Relaxed structures from a DFT study of interstitial N at the coincidence interface of tetragonal WSi2(110) with N-terminated TiN(111)

They can include metastable forms and reference structures, such as a clean host or a free molecule. Learned potentials proposed many of the starting structures, and made any amorphous part.

A slab (N37Si52Ti27W26), relaxed in r2SCAN with the first 30 atoms held:
142
Lattice="9.0291 0 0 4.4596 7.8509 0 0 0 35.81" pbc="T T F"
Ti 9.008 3.496 12.332
Ti 1.488 0.871 12.423
Ti 7.527 0.857 12.367
Ti 6.018 3.502 12.382
Ti 4.458 6.132 12.35
Ti 7.488 6.1 12.364
Ti 10.525 6.139 12.375
Ti 4.536 0.872 12.461
Ti 3.003 3.52 12.505
N 0.054 0.028 13.44
N 6.02 0.035 13.446
N 10.409 2.684 13.41
N 3.004 5.223 13.431
N 7.472 7.735 13.411
N 4.603 2.68 13.467
N 8.992 5.24 13.517
N 7.53 2.649 13.585
N 6.009 5.255 13.58
Si 9.947 2.996 15.145
W 7.517 4.397 15.073
Si 7.518 1.8 15.235
Si 5.136 3.008 15.206
Si 5.261 5.669 15.233
Si 9.708 5.662 15.187
Si 7.502 7.181 15.15
W 0.703 0.423 15.442
W 5.338 0.416 15.47
W 2.986 4.462 15.484
Si 2.984 1.752 15.637
Si 12.005 7.001 15.594
N 0.004 0.006 6.504
N 3.015 0.007 6.503
N 6.024 0.007 6.507
N 1.492 2.623 6.503
N 4.501 2.624 6.509
N 7.509 2.622 6.502
N 2.978 5.239 6.507
N 5.985 5.24 6.502
N 8.997 5.241 6.5
Ti 6.004 1.746 7.249
Ti 9.016 1.747 7.241
Ti 4.481 4.364 7.25
Ti 7.491 4.364 7.228
Ti 10.502 4.364 7.243
Ti 5.968 6.983 7.241
Ti 8.979 6.983 7.241
Ti 11.988 6.981 7.25
Ti 2.996 1.747 7.251
N 1.523 0.889 8.785
N 4.514 0.888 8.792
N 7.529 0.887 8.778
N 2.999 3.492 8.793
N 6.004 3.5 8.792
N 9.022 3.5 8.787
N 4.487 6.113 8.779
N 7.495 6.121 8.787
N 10.5 6.115 8.782
Ti 0.012 0.014 9.908
Ti 3.028 0.015 9.899
Ti 6.038 0.016 9.918
Ti 1.509 2.629 9.9
Ti 4.509 2.627 9.925
Ti 7.519 2.621 9.881
Ti 2.988 5.246 9.92
Ti 5.99 5.25 9.88
Ti 9.018 5.254 9.875
N 6.025 1.76 11.137
N 9.027 1.759 11.118
N 4.503 4.373 11.138
N 7.501 4.371 11.124
N 10.514 4.375 11.126
N 5.984 6.985 11.118
N 8.995 6.986 11.127
N 3.016 1.759 11.156
N 12.002 6.991 11.155
Si 8.593 5.017 17.493
Si 6.385 1.119 17.639
W 8.628 2.42 17.621
Si 6.395 3.738 17.559
Si 10.87 3.747 17.632
Si 4.116 5.025 17.642
W 6.355 6.332 17.623
Si 8.615 7.626 17.631
Si 1.86 1.098 17.707
W 4.14 2.424 17.695
W 10.856 6.336 17.703
Si 13.129 7.657 17.679
W 0.75 0.453 19.928
W 5.262 0.457 19.93
Si 3.017 1.77 19.919
Si 7.525 1.773 19.882
Si 5.252 3.071 19.921
Si 9.743 3.068 19.888
W 2.982 4.372 19.919
W 7.497 4.377 19.904
Si 5.25 5.693 19.88
Si 9.74 5.686 19.908
Si 7.474 6.982 19.889
Si 11.97 6.984 19.912
Si 10.884 3.724 22.146
Si 4.098 5.03 22.146
Si 1.872 1.102 22.188
Si 6.381 1.103 22.181
W 4.128 2.426 22.2
W 8.63 2.413 22.18
Si 6.391 3.729 22.174
Si 8.607 5.026 22.188
W 6.364 6.34 22.169
W 10.867 6.334 22.196
Si 8.615 7.656 22.186
Si 13.117 7.654 22.178
W 0.755 0.445 24.427
Si 9.725 3.055 24.405
W 2.963 4.365 24.417
Si 5.274 5.702 24.369
W 5.265 0.459 24.468
Si 3.014 1.745 24.467
Si 7.517 1.758 24.486
Si 5.243 3.06 24.489
W 7.506 4.387 24.48
Si 9.74 5.697 24.501
Si 7.482 6.999 24.462
Si 11.979 7.011 24.468
Si 4.094 5.192 26.384
Si 10.927 3.492 26.519
W 8.688 2.382 26.64
W 6.292 6.33 26.643
W 10.825 6.347 26.744
Si 1.829 0.993 26.755
Si 6.387 1.043 26.818
W 4.17 2.449 26.792
Si 6.417 3.676 26.793
Si 8.536 5.17 26.827
Si 8.6 7.724 26.767
Si 13.121 7.704 26.853
N 2.788 3.357 28.311
W 10.142 4.343 28.596
W 4.027 4.93 28.679
Si 7.857 3.152 28.932
Si 6.591 5.226 28.878
Si 5.479 2.862 29.09
Si 11.246 6.383 29.386

A slab (N37Si52Ti27W26), relaxed in r2SCAN with the first 30 atoms held:
142
Lattice="9.0291 0 0 4.4596 7.8509 0 0 0 35.81" pbc="T T F"
Ti 9.008 3.496 12.332
Ti 1.488 0.871 12.423
Ti 7.527 0.857 12.367
Ti 6.018 3.502 12.382
Ti 4.458 6.132 12.35
Ti 7.488 6.1 12.364
Ti 10.525 6.139 12.375
Ti 4.536 0.872 12.461
Ti 3.003 3.52 12.505
N 0.054 0.028 13.44
N 6.02 0.035 13.446
N 10.409 2.684 13.41
N 3.004 5.223 13.431
N 7.472 7.735 13.411
N 4.603 2.68 13.467
N 8.992 5.24 13.517
N 7.53 2.649 13.585
N 6.009 5.255 13.58
Si 9.947 2.996 15.145
W 7.517 4.397 15.073
Si 7.518 1.8 15.235
Si 5.136 3.008 15.206
Si 5.261 5.669 15.233
Si 9.708 5.662 15.187
Si 7.502 7.181 15.15
W 0.703 0.423 15.442
W 5.338 0.416 15.47
W 2.986 4.462 15.484
Si 2.984 1.752 15.637
Si 12.005 7.001 15.594
N 0.004 0.006 6.504
N 3.014 0.007 6.503
N 6.023 0.007 6.507
N 1.492 2.623 6.503
N 4.501 2.624 6.509
N 7.509 2.622 6.502
N 2.978 5.239 6.507
N 5.985 5.24 6.502
N 8.997 5.241 6.5
Ti 6.003 1.746 7.249
Ti 9.016 1.747 7.241
Ti 4.48 4.364 7.25
Ti 7.491 4.364 7.228
Ti 10.502 4.364 7.243
Ti 5.968 6.983 7.241
Ti 8.979 6.983 7.241
Ti 11.988 6.981 7.25
Ti 2.996 1.747 7.251
N 1.523 0.889 8.785
N 4.514 0.888 8.792
N 7.529 0.887 8.778
N 2.999 3.492 8.793
N 6.003 3.5 8.792
N 9.022 3.5 8.787
N 4.487 6.113 8.779
N 7.495 6.121 8.787
N 10.5 6.115 8.782
Ti 0.012 0.014 9.908
Ti 3.028 0.015 9.899
Ti 6.038 0.016 9.918
Ti 1.509 2.629 9.9
Ti 4.508 2.627 9.926
Ti 7.519 2.622 9.881
Ti 2.988 5.245 9.92
Ti 5.99 5.25 9.88
Ti 9.018 5.254 9.875
N 6.025 1.76 11.137
N 9.026 1.759 11.118
N 4.503 4.373 11.138
N 7.501 4.371 11.124
N 10.514 4.376 11.126
N 5.984 6.986 11.118
N 8.995 6.986 11.127
N 3.016 1.759 11.155
N 12.002 6.991 11.154
Si 8.593 5.019 17.495
Si 6.386 1.121 17.64
W 8.629 2.422 17.617
Si 6.395 3.74 17.562
Si 10.869 3.748 17.636
Si 4.114 5.026 17.645
W 6.353 6.333 17.617
Si 8.614 7.627 17.632
Si 1.859 1.1 17.707
W 4.14 2.426 17.69
W 10.854 6.338 17.7
Si 13.127 7.659 17.68
W 0.747 0.454 19.922
W 5.262 0.46 19.92
Si 3.011 1.772 19.917
Si 7.527 1.777 19.89
Si 5.251 3.075 19.917
Si 9.743 3.07 19.898
W 2.979 4.374 19.918
W 7.496 4.382 19.892
Si 5.244 5.694 19.887
Si 9.741 5.688 19.911
Si 7.469 6.985 19.889
Si 11.971 6.986 19.913
Si 1.862 1.108 22.193
Si 6.388 1.108 22.179
W 4.126 2.428 22.175
W 8.627 2.428 22.18
Si 6.387 3.738 22.162
Si 10.883 3.727 22.176
Si 4.091 5.032 22.175
Si 8.608 5.029 22.183
W 6.356 6.336 22.163
W 10.869 6.338 22.185
Si 8.61 7.659 22.16
Si 13.114 7.654 22.181
W 5.277 0.439 24.414
W 0.763 0.479 24.397
Si 2.996 1.757 24.43
Si 5.243 3.066 24.435
Si 5.234 5.724 24.414
Si 7.483 7.013 24.421
Si 7.539 1.751 24.489
Si 9.74 3.064 24.497
W 2.952 4.385 24.453
W 7.509 4.378 24.47
Si 9.753 5.691 24.463
Si 12.003 7.01 24.514
W 4.158 2.414 26.616
Si 4.158 5.067 26.56
W 6.298 6.404 26.591
Si 1.81 1.047 26.719
Si 6.379 1.06 26.677
Si 6.36 3.696 26.727
Si 8.513 5.255 26.703
Si 8.609 7.742 26.727
W 8.637 2.419 26.791
Si 10.983 3.553 26.792
W 10.845 6.356 26.763
Si 13.12 7.653 27.298
W 9.572 4.347 28.638
N 12.163 6.684 28.581
W 3.212 4.566 28.726
Si 5.806 5.2 28.706
Si 5.044 2.807 28.972
Si 7.371 3.162 28.972
Si 10.603 6.549 29.395
